Relaxed structures: I4/mmm NbGa3(001) on Fm-3m Ir2P(100)

1 cell of NbGa3(001) on 1 of Ir2P(100), with [010] along [011]; the film is strained by +3.5% and +3.5% in the plane and −1.7% along its normal. The learned potential PET-MAD placed the film on the substrate, for up to three pairs of terminations. DFT then relaxed up to 6 Å on each side of the interface, with the rest of the substrate held and the rest of the film rigid, and the same atoms of each slab alone.

The interface (9 Ga, 10 Ir, 3 Nb and 5 P atoms), relaxed in r2SCAN+rVV10:
27
Lattice="3.911 0 0 0 3.911 0 0 0 38.4" pbc="T T F"
P 1.956 1.954 6.721
Ir 0.002 1.954 7.967
Ir 1.958 3.909 7.967
P 0.002 0 9.35
Ir 0.002 1.955 10.733
Ir 1.958 3.91 10.732
P 1.956 1.956 12.103
Ir 1.956 0 13.486
Ir 0 1.956 13.486
P 3.91 3.91 14.85
Ir 3.909 1.954 16.252
Ir 1.954 3.909 16.252
P 1.953 1.953 17.587
Ir 3.908 1.952 19.019
Ir 1.952 3.908 19.019
Ga 1.952 1.952 20.842
Nb 3.908 3.907 20.931
Ga 3.906 1.951 23.193
Ga 1.951 3.906 23.193
Nb 1.951 1.951 25.349
Ga 3.906 3.906 25.375
Ga 3.905 1.95 27.511
Ga 1.949 3.908 27.51
Nb 3.909 3.905 29.603
Ga 1.956 1.951 29.662
Ga 1.946 0.003 31.816
Ga 3.91 1.956 31.806

The strained slab of I4/mmm NbGa3(001) alone (9 Ga and 3 Nb atoms), relaxed in r2SCAN+rVV10:
12
Lattice="3.911 0 0 0 3.911 0 0 0 25.6" pbc="T T F"
Ga 1.948 1.951 7.319
Nb 3.903 3.906 7.741
Ga 3.904 1.951 9.717
Ga 1.948 3.906 9.717
Ga 3.902 3.906 11.84
Nb 1.947 1.951 11.97
Ga 3.901 1.951 14.092
Ga 1.945 3.909 14.092
Ga 1.952 1.952 16.244
Nb 3.905 3.906 16.185
Ga 1.942 0.004 18.397
Ga 3.906 1.957 18.387

The interface (9 Ga, 10 Ir, 3 Nb and 5 P atoms), relaxed in r2SCAN+rVV10:
27
Lattice="3.911 0 0 0 3.911 0 0 0 38.4" pbc="T T F"
P 1.956 1.954 6.703
Ir 0.002 1.954 7.95
Ir 1.958 3.909 7.949
P 0.002 0 9.332
Ir 0.002 1.955 10.715
Ir 1.958 3.91 10.714
P 1.956 1.956 12.085
Ir 1.956 0 13.468
Ir 0 1.956 13.468
P 0 0 14.843
Ir 0.001 1.956 16.178
Ir 1.956 0 16.279
P 1.957 1.956 17.581
Ir 0.002 1.955 18.912
Ir 1.956 0 19.123
Ga 0.003 3.91 20.663
Ga 1.961 1.955 20.765
Nb 1.969 3.909 22.763
Ga 0.009 1.954 22.893
Ga 3.893 0.004 24.994
Ga 1.939 1.96 25
Nb 3.898 1.959 27.066
Ga 1.946 0.003 27.214
Ga 3.901 0.002 29.334
Ga 1.947 1.957 29.336
Nb 1.943 0 31.325
Ga 3.9 1.954 31.759

The strained slab of I4/mmm NbGa3(001) alone (9 Ga and 3 Nb atoms), relaxed in r2SCAN+rVV10:
12
Lattice="3.911 0 0 0 3.911 0 0 0 25.6" pbc="T T F"
Ga 0.002 0.002 7.234
Ga 1.957 1.957 7.235
Nb 1.957 0 9.367
Ga 0.001 1.956 9.392
Ga 0 0 11.561
Ga 1.956 1.956 11.561
Nb 0 1.956 13.649
Ga 1.958 0 13.797
Ga 1.959 1.954 15.919
Ga 0.003 3.91 15.917
Nb 1.955 3.909 17.908
Ga 0.001 1.951 18.342
